Relaxed structures: C2/c Nb2O5(100) on P41212 SiO2(101)

3 cells of Nb2O5(100) on 2 of SiO2(101), with [010] along [010]; the film is strained by +1.8% and +1.7% in the plane and −1.2% along its normal. The learned potential PET-MAD placed the film on the substrate, for up to three pairs of terminations. DFT then relaxed up to 6 Å on each side of the interface, with the rest of the substrate held and the rest of the film rigid, and the same atoms of each slab alone.

The interface (36 Nb, 170 O and 40 Si atoms), relaxed in r2SCAN+rVV10:
246
Lattice="4.9536 0 0 0 16.9154 0 0 0 51.2" pbc="T T F"
O 3.907 5.023 6.506
O 3.907 13.48 6.506
Si 4.208 5.911 7.722
O 3.921 7.579 7.66
Si 4.208 14.369 7.722
O 3.921 16.037 7.66
O 0.823 5.942 8.262
O 0.823 14.4 8.262
O 2.117 0.856 8.472
O 4.556 1.629 8.472
O 2.117 9.314 8.472
O 4.556 10.087 8.472
Si 1.109 2.041 8.579
Si 1.109 10.499 8.579
Si 3.637 0.254 8.707
Si 3.637 8.712 8.707
O 1.571 3.469 8.924
O 1.571 11.927 8.924
O 3.326 5.465 9.083
O 3.326 13.923 9.083
Si 1.78 5.123 9.216
Si 1.78 13.581 9.216
O 3.789 8.297 10.25
O 3.789 16.755 10.25
O 1.321 5.317 10.741
O 1.321 13.775 10.741
Si 3.987 0.318 11.788
O 3.653 1.9 11.79
Si 3.987 8.776 11.788
O 3.653 10.358 11.79
O 0.569 0.077 12.219
Si 0.964 4.868 12.23
O 0.569 8.535 12.219
Si 0.964 13.326 12.23
O 4.385 4.381 12.323
O 4.385 12.838 12.323
O 1.908 3.646 12.696
O 1.908 12.104 12.696
Si 3.441 3.158 12.789
O 3.046 7.95 12.8
Si 3.441 11.616 12.789
O 3.046 16.408 12.8
O 1.174 6.131 13.209
Si 1.513 7.708 13.234
O 1.174 14.589 13.209
Si 1.513 16.166 13.234
O 3.779 2.687 14.294
O 3.779 11.144 14.294
O 1.302 8.242 14.74
O 1.302 16.699 14.74
Si 3.989 3.22 15.8
O 3.651 4.797 15.825
Si 3.989 11.678 15.8
O 3.651 13.255 15.825
O 0.569 2.978 16.234
Si 0.964 7.77 16.245
O 0.569 11.436 16.234
Si 0.964 16.227 16.245
O 4.385 7.282 16.338
O 4.385 15.74 16.338
O 1.908 6.547 16.711
O 1.908 15.005 16.711
O 3.046 2.393 16.815
Si 3.441 6.06 16.804
O 3.046 10.851 16.815
Si 3.441 14.517 16.804
O 1.174 0.575 17.224
Si 1.513 2.152 17.249
O 1.174 9.033 17.224
Si 1.513 10.61 17.249
O 3.779 5.588 18.309
O 3.779 14.046 18.309
O 1.302 2.685 18.755
O 1.302 11.143 18.755
Si 3.989 6.121 19.816
O 3.651 7.698 19.84
Si 3.989 14.579 19.816
O 3.651 16.156 19.84
O 0.569 5.88 20.249
O 0.569 14.337 20.249
Si 0.964 2.213 20.26
Si 0.964 10.671 20.26
O 4.385 1.726 20.353
O 4.385 10.183 20.353
O 1.908 0.991 20.726
O 1.908 9.449 20.726
Si 3.441 0.503 20.819
O 3.046 5.295 20.83
Si 3.441 8.961 20.819
O 3.046 13.752 20.83
O 1.164 3.473 21.231
O 1.174 11.93 21.23
Si 1.522 5.042 21.284
Si 1.508 13.503 21.274
O 3.879 0.127 22.302
O 3.654 8.534 22.339
O 1.245 13.94 22.808
O 1.468 5.417 22.858
Si 4.293 0.161 23.85
O 0.591 8.083 23.912
Si 4.061 8.725 23.878
O 0.9 16.695 23.995
O 4.724 4.139 24.329
Si 1.258 4.741 24.322
O 4.022 10.266 24.345
Si 1.039 13.261 24.271
O 2.005 11.978 24.441
O 3.998 1.598 24.521
O 4.475 12.811 24.531
O 3.391 15.91 24.511
O 2.264 3.55 24.757
O 3.049 7.9 24.825
Si 3.484 11.634 25.024
Si 3.78 3.087 25.117
Si 1.506 7.57 25.14
Si 1.874 15.955 25.06
O 1.436 5.956 25.398
O 1.371 14.431 25.359
O 0.868 8.3 26.414
O 1.881 16.794 26.418
O 3.396 11.58 26.637
O 4.103 3.158 26.704
O 3.862 6.494 27.406
O 3.78 14.977 27.43
O 4.412 0.752 27.599
O 3.257 9.213 27.628
O 1.413 4.037 27.866
O 1.209 12.5 27.879
Nb 4.735 8.198 28.002
Nb 2.906 16.705 28.045
Nb 0.339 2.431 28.148
Nb 2.468 5.573 28.249
Nb 2.308 10.889 28.152
Nb 0.224 14.08 28.269
O 1.853 1.428 28.482
O 0.836 9.862 28.476
O 1.334 6.878 28.612
O 1.377 15.376 28.63
O 4.512 2.536 29.842
O 3.123 11.008 29.839
O 3.253 5.195 29.915
O 4.324 8.024 29.937
O 4.392 13.688 29.934
O 3.353 16.512 29.968
O 1.091 0.539 31.259
O 1.64 3.344 31.282
O 1.081 6.154 31.269
O 1.61 8.999 31.255
O 1.05 11.799 31.281
O 1.625 14.609 31.269
Nb 0.103 1.98 31.646
Nb 0.073 7.612 31.616
Nb 2.596 10.441 31.64
Nb 2.626 16.067 31.629
Nb 2.611 4.803 31.684
Nb 0.085 13.26 31.687
O 3.503 1.104 32.422
O 4.178 3.901 32.431
O 3.486 6.712 32.437
O 4.151 9.559 32.413
O 3.471 12.358 32.431
O 4.171 15.169 32.445
O 1.014 2.184 33.523
O 1.688 5.004 33.526
O 1.014 7.823 33.523
O 1.688 10.643 33.526
O 1.014 13.461 33.523
O 1.688 16.281 33.526
Nb 2.559 1.302 34.314
Nb 0.14 4.121 34.312
Nb 2.559 6.94 34.314
Nb 0.14 9.759 34.312
Nb 2.559 12.579 34.314
Nb 0.14 15.398 34.312
O 3.572 2.724 34.705
O 4.083 5.544 34.701
O 3.572 8.362 34.705
O 4.083 11.183 34.701
O 3.572 14.001 34.705
O 4.083 16.821 34.701
O 1.873 0.794 36.03
O 0.827 3.615 36.029
O 1.873 6.432 36.03
O 0.827 9.254 36.029
O 1.873 12.071 36.03
O 0.827 14.892 36.029
O 4.081 1.678 37.355
O 3.573 4.497 37.355
O 4.081 7.317 37.355
O 3.573 10.135 37.355
O 4.081 12.955 37.355
O 3.573 15.774 37.355
Nb 2.557 0.279 37.743
Nb 0.142 3.099 37.741
Nb 2.557 5.918 37.743
Nb 0.142 8.738 37.741
Nb 2.557 11.556 37.743
Nb 0.142 14.376 37.741
O 1.69 2.213 38.532
O 1.011 5.035 38.532
O 1.69 7.852 38.532
O 1.011 10.673 38.532
O 1.69 13.49 38.532
O 1.011 16.312 38.532
O 3.491 0.498 39.614
O 4.165 3.317 39.617
O 3.491 6.136 39.614
O 4.165 8.956 39.617
O 3.491 11.775 39.614
O 4.165 14.594 39.617
Nb 2.604 2.437 40.395
Nb 0.097 5.256 40.394
Nb 2.604 8.075 40.395
Nb 0.097 10.895 40.394
Nb 2.604 13.714 40.395
Nb 0.097 16.533 40.394
O 1.081 1.057 40.798
O 1.619 3.876 40.795
O 1.081 6.695 40.798
O 1.619 9.514 40.795
O 1.081 12.334 40.798
O 1.619 15.153 40.795
O 3.245 1.972 42.138
O 4.404 4.793 42.135
O 3.245 7.611 42.138
O 4.404 10.431 42.135
O 3.245 13.249 42.138
O 4.404 16.07 42.135
Nb 2.699 1.895 43.938
Nb 4.942 4.714 43.937
Nb 2.699 7.533 43.938
Nb 4.942 10.352 43.937
Nb 2.699 13.171 43.938
Nb 4.942 15.991 43.937
O 1.378 0.572 43.975
O 1.304 3.389 43.981
O 1.378 6.211 43.975
O 1.304 9.028 43.981
O 1.378 11.849 43.975
O 1.304 14.666 43.981
O 3.909 0.688 44.687
O 3.726 3.507 44.68
O 3.909 6.326 44.687
O 3.726 9.146 44.68
O 3.909 11.964 44.687
O 3.726 14.784 44.68

The strained slab of C2/c Nb2O5(100) alone (36 Nb and 90 O atoms), relaxed in r2SCAN+rVV10:
126
Lattice="4.9536 0 0 0 16.9154 0 0 0 30.72" pbc="T T F"
O 3.923 0.9 6.706
O 3.732 3.719 6.707
O 3.922 6.539 6.706
O 3.732 9.357 6.707
O 3.923 12.176 6.706
O 3.731 14.995 6.707
O 1.39 1.028 7.448
Nb 4.949 2.528 7.448
O 1.31 3.848 7.447
Nb 2.707 5.347 7.448
O 1.391 6.667 7.448
Nb 4.948 8.166 7.448
O 1.311 9.486 7.447
Nb 2.707 10.985 7.448
O 1.39 12.305 7.448
Nb 4.948 13.804 7.448
O 1.311 15.124 7.447
Nb 2.707 16.624 7.449
O 4.393 2.441 9.254
O 3.264 5.261 9.254
O 4.393 8.08 9.254
O 3.264 10.899 9.254
O 4.393 13.718 9.254
O 3.264 16.537 9.254
O 1.088 0.542 10.594
O 1.617 3.362 10.594
O 1.088 6.18 10.594
O 1.617 9.001 10.594
O 1.088 11.819 10.594
O 1.617 14.639 10.594
Nb 0.094 1.986 10.986
Nb 2.61 4.806 10.987
Nb 0.094 7.625 10.986
Nb 2.61 10.444 10.987
Nb 0.094 13.263 10.986
Nb 2.61 16.083 10.987
O 3.494 1.093 11.769
O 4.165 3.911 11.77
O 3.494 6.731 11.769
O 4.165 9.55 11.77
O 3.494 12.37 11.769
O 4.165 15.188 11.77
O 1.017 2.193 12.858
O 1.691 5.013 12.861
O 1.017 7.832 12.858
O 1.691 10.652 12.861
O 1.017 13.47 12.858
O 1.691 16.29 12.861
Nb 2.562 1.311 13.65
Nb 0.143 4.13 13.648
Nb 2.562 6.949 13.65
Nb 0.143 9.768 13.648
Nb 2.562 12.588 13.65
Nb 0.143 15.407 13.648
O 3.575 2.733 14.04
O 4.086 5.554 14.037
O 3.575 8.371 14.04
O 4.086 11.192 14.037
O 3.575 14.01 14.04
O 4.086 16.831 14.037
O 1.877 0.803 15.365
O 0.83 3.624 15.364
O 1.877 6.442 15.365
O 0.83 9.263 15.364
O 1.877 12.08 15.365
O 0.83 14.902 15.364
O 4.084 1.688 16.69
O 3.576 4.506 16.69
O 4.084 7.326 16.69
O 3.576 10.145 16.69
O 4.084 12.965 16.69
O 3.576 15.783 16.69
Nb 2.56 0.288 17.078
Nb 0.145 3.108 17.077
Nb 2.56 5.927 17.078
Nb 0.145 8.747 17.077
Nb 2.56 11.565 17.078
Nb 0.145 14.385 17.077
O 1.693 2.223 17.868
O 1.014 5.044 17.867
O 1.693 7.861 17.868
O 1.014 10.683 17.867
O 1.693 13.499 17.868
O 1.014 16.321 17.867
O 3.494 0.507 18.949
O 3.494 6.146 18.949
O 3.494 11.784 18.949
O 4.168 3.327 18.952
O 4.168 8.965 18.952
O 4.168 14.604 18.952
Nb 2.607 2.446 19.73
Nb 0.1 5.266 19.729
Nb 2.607 8.084 19.73
Nb 0.1 10.904 19.729
Nb 2.607 13.723 19.73
Nb 0.1 16.543 19.729
O 1.084 1.066 20.133
O 1.622 3.885 20.131
O 1.084 6.704 20.133
O 1.622 9.524 20.131
O 1.084 12.343 20.133
O 1.622 15.162 20.131
O 3.248 1.982 21.473
O 4.407 4.802 21.471
O 3.248 7.62 21.473
O 4.407 10.441 21.471
O 3.248 13.259 21.473
O 4.407 16.079 21.471
O 1.381 0.582 23.311
Nb 2.702 1.904 23.274
O 1.307 3.398 23.316
Nb 4.945 4.723 23.272
O 1.381 6.22 23.311
Nb 2.702 7.542 23.274
O 1.307 9.037 23.316
Nb 4.945 10.362 23.272
O 1.381 11.858 23.311
Nb 2.702 13.181 23.274
O 1.307 14.675 23.316
Nb 4.945 16 23.272
O 3.912 0.697 24.022
O 3.729 3.517 24.016
O 3.912 6.335 24.022
O 3.729 9.155 24.016
O 3.912 11.974 24.022
O 3.729 14.794 24.016
